Relaxed structures: R-3m SrCN2(01-12) on Pm-3m LaAlO3(110)

3 cells of SrCN2(01-12) on 3 of LaAlO3(110), with [20-2-1] along [1-11]; the film is strained by −3.5% and −4.5% in the plane and +4.6% along its normal. The learned potential PET-MAD placed the film on the substrate, for up to three pairs of terminations. DFT then relaxed up to 6 Å on each side of the interface, with the rest of the substrate held and the rest of the film rigid, and the same atoms of each slab alone.

The interface (21 Al, 18 C, 21 La, 36 N, 63 O and 18 Sr atoms), relaxed in r2SCAN+rVV10:
177
Lattice="3.7748 5.3384 0 -7.5497 5.3384 0 0 0 50.4" pbc="T T F"
O -5.662 4.324 6.809
O -1.887 4.324 6.809
O 1.888 4.324 6.809
O 0.001 2.528 7.71
O -3.774 7.867 7.71
O 0.001 7.867 7.71
La -3.774 5.275 7.774
La 0.001 5.275 7.774
La -3.774 10.614 7.774
Al -1.886 2.825 7.883
Al 1.889 2.824 7.883
Al -1.886 8.163 7.883
O -5.661 6.617 9.018
O -1.886 6.617 9.018
O 1.889 6.617 9.018
O -1.887 3.895 9.335
O 1.887 3.895 9.335
O -1.887 9.234 9.335
O 0 0.019 10.493
La -0.002 2.647 10.519
Al -5.661 5.342 10.493
Al -1.886 5.342 10.493
Al 1.888 5.342 10.493
O -3.774 5.357 10.493
O 0 5.357 10.493
La -3.777 7.986 10.519
La -0.002 7.985 10.519
O -1.887 1.38 11.787
O -5.662 6.718 11.787
O -1.887 6.718 11.787
O -5.66 4.064 11.901
O -1.885 4.064 11.901
O 1.889 4.064 11.901
La 0 0 13.169
O -3.775 2.669 13.169
Al -1.887 2.669 13.169
O 0 2.669 13.169
Al 1.887 2.669 13.169
La -3.775 5.338 13.169
La 0 5.338 13.169
O -3.775 8.008 13.169
Al -1.887 8.008 13.169
O -1.887 1.335 14.504
O -5.662 4.004 14.504
O -1.887 4.004 14.504
O 1.887 4.004 14.504
O -5.662 6.673 14.504
O -1.887 6.673 14.504
O 0 0 15.838
La -3.775 2.669 15.838
La 0 2.669 15.838
Al -5.662 5.338 15.838
O -3.775 5.338 15.838
Al -1.887 5.338 15.838
O 0 5.338 15.838
Al 1.887 5.338 15.838
La -3.775 8.008 15.838
O -1.887 1.335 17.173
O -5.662 4.004 17.173
O -1.887 4.004 17.173
O 1.887 4.004 17.173
O -5.662 6.673 17.173
O -1.887 6.673 17.173
La 0 0 18.508
O -3.775 2.669 18.508
Al -1.887 2.669 18.508
O 0 2.669 18.508
Al 1.887 2.669 18.508
La -3.775 5.338 18.508
La 0 5.338 18.508
O -3.775 8.008 18.508
Al -1.887 8.008 18.508
O -5.66 4.074 19.778
O -1.891 4.057 19.792
O 1.89 4.054 19.789
O -1.883 1.376 19.887
O -5.667 6.726 19.915
O -1.888 6.727 19.91
O -0.011 0.01 21.203
La -0.009 2.644 21.198
La -3.748 2.7 21.164
Al -5.65 5.346 21.196
Al -1.898 5.332 21.202
Al 1.886 5.326 21.159
O -3.767 5.352 21.191
O 0.003 5.369 21.173
La -3.797 7.969 21.177
O -1.893 9.278 22.343
O -1.835 3.86 22.376
O 1.839 3.893 22.401
O 1.911 6.609 22.637
O -5.683 6.561 22.713
O -1.878 6.574 22.682
La 0.057 5.32 23.725
O -3.746 7.954 23.73
Al -1.921 8.149 23.685
La 3.701 5.281 23.804
O -0.057 8.014 23.849
Al -1.882 2.764 23.932
Al -5.624 8.046 23.937
O 0.016 2.506 24.062
La -3.789 5.274 24.109
O 1.879 4.265 24.935
O -1.749 4.369 24.868
O -1.949 9.383 25.031
N 1.512 6.913 25.581
N -5.25 7.049 25.797
C -1.539 1.31 26.542
C -4.398 7.556 26.567
Sr 0.269 3.516 26.652
Sr -0.731 7.622 26.796
N -3.702 4.632 27.103
Sr -6.177 5.109 27.159
C -2.543 4.953 27.307
N -3.589 8.04 27.339
N -0.799 1.119 27.495
N -1.375 5.274 27.529
N 0.571 3.555 29.277
N -0.803 7.528 29.446
N -5.929 5.356 29.668
C 1.453 3.964 30.026
Sr -0.493 1.364 30.101
Sr -1.481 5.048 30.073
C 0.203 7.82 30.086
Sr -3.123 8.361 30.06
C -4.875 5.675 30.207
N -2.549 2.745 30.718
N -3.827 6.018 30.748
N 2.337 4.381 30.775
N -0.022 1.465 32.638
N -1.28 5.024 32.638
N -2.538 8.583 32.638
C 0.915 1.884 33.313
Sr -2.233 2.775 33.313
Sr 2.8 4.554 33.313
C -0.344 5.443 33.313
Sr -3.491 6.334 33.313
C -1.602 9.002 33.313
N -4.44 4.082 33.987
N 0.593 5.861 33.987
N -5.698 7.641 33.987
N -1.935 2.791 35.9
N 3.098 4.57 35.9
N -3.193 6.35 35.9
C -0.998 3.21 36.574
Sr -4.146 4.101 36.574
Sr 0.887 5.88 36.574
C -2.257 6.769 36.574
Sr -5.404 7.66 36.574
C -3.515 10.328 36.574
N -0.061 3.628 37.248
N -6.353 5.407 37.248
N -1.32 7.187 37.248
N -3.767 4.28 39.142
N 1.267 6.059 39.142
N -5.025 7.839 39.142
Sr 0.353 3.733 39.837
C -2.798 4.62 39.811
Sr -5.938 5.513 39.837
C 2.235 6.4 39.811
Sr -0.905 7.292 39.837
C -4.057 8.18 39.811
N -0.569 1.403 40.477
N -1.827 4.962 40.477
N -3.085 8.521 40.477
N 0.702 3.853 42.426
N -5.59 5.632 42.426
N -0.556 7.412 42.426
Sr -0.224 1.524 43
C -3.307 2.435 43.021
C 1.726 4.214 43.021
Sr -1.482 5.083 43
C -4.566 5.994 43.021
Sr -2.74 8.642 43
N -2.299 2.791 43.601
N 2.734 4.57 43.601
N -3.557 6.35 43.601

The strained slab of R-3m SrCN2(01-12) alone (18 C, 36 N and 18 Sr atoms), relaxed in r2SCAN+rVV10:
72
Lattice="3.7748 5.3384 0 -7.5497 5.3384 0 0 0 30.72" pbc="T T F"
N -4.087 4.079 6.711
N 0.946 5.858 6.712
N -5.345 7.638 6.712
Sr 0.129 3.567 7.311
C -3.079 4.435 7.298
Sr -6.162 5.347 7.311
C 1.954 6.214 7.298
Sr -1.129 7.126 7.311
C -4.337 7.994 7.298
N -0.793 1.239 7.887
N -2.051 4.798 7.888
N -3.309 8.357 7.887
N 0.456 3.684 9.832
N -5.835 5.463 9.832
N -0.802 7.243 9.832
Sr -0.467 1.357 10.476
C 1.428 4.028 10.5
Sr -1.726 4.916 10.476
C -4.863 5.808 10.5
C 0.17 7.588 10.5
Sr -2.984 8.475 10.476
N -2.634 2.594 11.167
N 2.399 4.373 11.167
N -3.892 6.152 11.167
N -0.038 1.464 13.052
N -1.296 5.023 13.052
N -2.554 8.582 13.052
C 0.899 1.883 13.727
Sr -2.249 2.774 13.726
Sr 2.784 4.553 13.726
C -0.36 5.442 13.727
Sr -3.507 6.333 13.726
C -1.618 9.001 13.727
N -4.456 4.08 14.401
N 0.577 5.86 14.401
N -5.714 7.639 14.401
N -1.951 2.789 16.314
N 3.082 4.569 16.314
N -3.209 6.348 16.314
C -1.015 3.208 16.988
Sr -4.162 4.099 16.988
Sr 0.871 5.879 16.988
C -2.273 6.767 16.988
Sr -5.421 7.658 16.988
C -3.531 10.326 16.988
N -0.078 3.626 17.662
N -6.369 5.406 17.662
N -1.336 7.185 17.662
N -3.783 4.278 19.556
N 1.251 6.058 19.556
N -5.041 7.837 19.556
C -2.815 4.619 20.225
C 2.218 6.399 20.225
C -4.073 8.178 20.225
Sr 0.337 3.732 20.251
Sr -5.954 5.511 20.251
Sr -0.921 7.291 20.251
N -0.585 1.401 20.891
N -1.843 4.96 20.891
N -3.102 8.519 20.891
N 0.686 3.851 22.84
N -5.606 5.631 22.84
N -0.573 7.41 22.84
Sr -0.24 1.523 23.414
C -3.324 2.433 23.435
C 1.71 4.213 23.435
Sr -1.498 5.081 23.414
C -4.582 5.992 23.435
Sr -2.756 8.64 23.414
N -2.315 2.789 24.015
N 2.718 4.569 24.015
N -3.574 6.348 24.015
